Relaxed surfaces of BeGa2Te4 (I-4)

Miller indices refer to the conventional cell with roughly a = 5.9 Å, c = 11.4 Å. A slab's termination, or an adsorbate's site, needn't be the most stable one. Unless it was free, the lattice is the bulk crystal's, which may come from another functional.

A (101) slab (3 Be, 6 Ga and 12 Te atoms), relaxed in r2SCAN+rVV10 with the first 7 atoms held:
21
Lattice="5.8188 0 0 -2.9094 6.5377 0 0 0 28.7419" pbc="T T F"
Te 1.631 5.952 12.341
Be 2.909 3.948 13.002
Te 1.425 2.036 13.479
Ga 2.909 0.032 14.305
Te -1.631 4.631 14.999
Ga 0 2.654 15.608
Te 4.394 0.584 16.401
Te 4.476 1.93 7.051
Te 1.42 4.669 8.227
Be 5.473 0.25 8.317
Ga 2.988 2.665 8.97
Te 1.367 0.75 9.888
Ga -0.017 5.217 10.368
Te 4.365 3.191 11.195
Te 1.624 3.331 17.586
Be 2.94 1.383 18.208
Te -1.35 5.913 18.653
Ga 0.071 3.861 19.612
Te 4.147 1.999 20.331
Ga 2.594 6.34 20.317
Te 1.476 4.54 21.7

A (103) slab (4 Be, 8 Ga and 16 Te atoms), relaxed in r2SCAN+rVV10 with the first 12 atoms held:
28
Lattice="5.8188 0 0 -2.9094 10.5099 0 0 0 26.3611" pbc="T T F"
Ga 2.909 4.107 10.709
Te 1.278 6.126 11.161
Ga 2.909 8.153 11.519
Te 1.425 10.303 11.795
Be 0 1.69 12.329
Te 4.541 3.759 12.748
Te -1.425 7.594 13.613
Ga 0 9.784 13.95
Te 1.278 1.294 14.402
Ga 2.909 3.321 14.76
Te 1.425 5.471 15.037
Be 2.909 7.368 15.571
Te 1.201 6.849 6.949
Te 4.523 0.563 7.211
Ga 2.502 8.762 7.89
Te 4.279 4.591 8.472
Ga -0.286 2.345 8.677
Be 0.045 6.465 9.028
Te -1.279 8.567 9.486
Te 1.555 1.849 10.381
Te 1.66 9.466 15.969
Te 4.422 2.769 16.812
Ga 0.063 4.969 17.289
Ga -0.349 9.193 17.605
Te -1.682 6.974 17.692
Be 2.53 2.656 18.322
Te 1.568 0.576 18.874
Te 1.439 4.457 19.357

A (102) slab (5 Be, 10 Ga and 20 Te atoms), relaxed in r2SCAN+rVV10 with the first 7 atoms held:
35
Lattice="5.8188 0 0 0 16.5088 0 0 0 22.7649" pbc="T T F"
Te 4.335 6.34 11.257
Ga 0 0.051 11.408
Ga 0 4.178 11.408
Be 0 8.305 11.408
Te 4.541 10.415 11.413
Te 4.187 2.119 11.455
Te 4.394 14.345 11.508
Te 4.639 6.212 6.5
Te 4.284 10.398 7.132
Te 4.393 14.331 7.113
Te 4.043 2.08 7.181
Ga 5.409 4.079 7.736
Ga 5.514 8.197 7.744
Be 5.445 12.411 7.839
Te 1.365 0.12 9.139
Ga 2.99 14.569 9.231
Be 2.909 2.036 9.308
Te 1.624 4.208 9.337
Ga 2.847 10.375 9.401
Te 1.563 8.081 9.494
Te 1.314 12.46 9.491
Te 1.515 12.521 13.274
Te 1.686 0.156 13.448
Be 2.883 14.539 13.44
Te 1.491 4.025 13.546
Ga 2.936 10.234 13.524
Ga 2.93 6.27 13.551
Te 1.2 8.287 13.597
Ga 5.45 12.445 14.98
Ga 5.541 0.252 15.107
Be 5.44 4.21 15.059
Te 4.138 14.598 15.617
Te 4.303 6.152 15.687
Te 4.313 10.342 15.74
Te 4.575 2.28 16.133
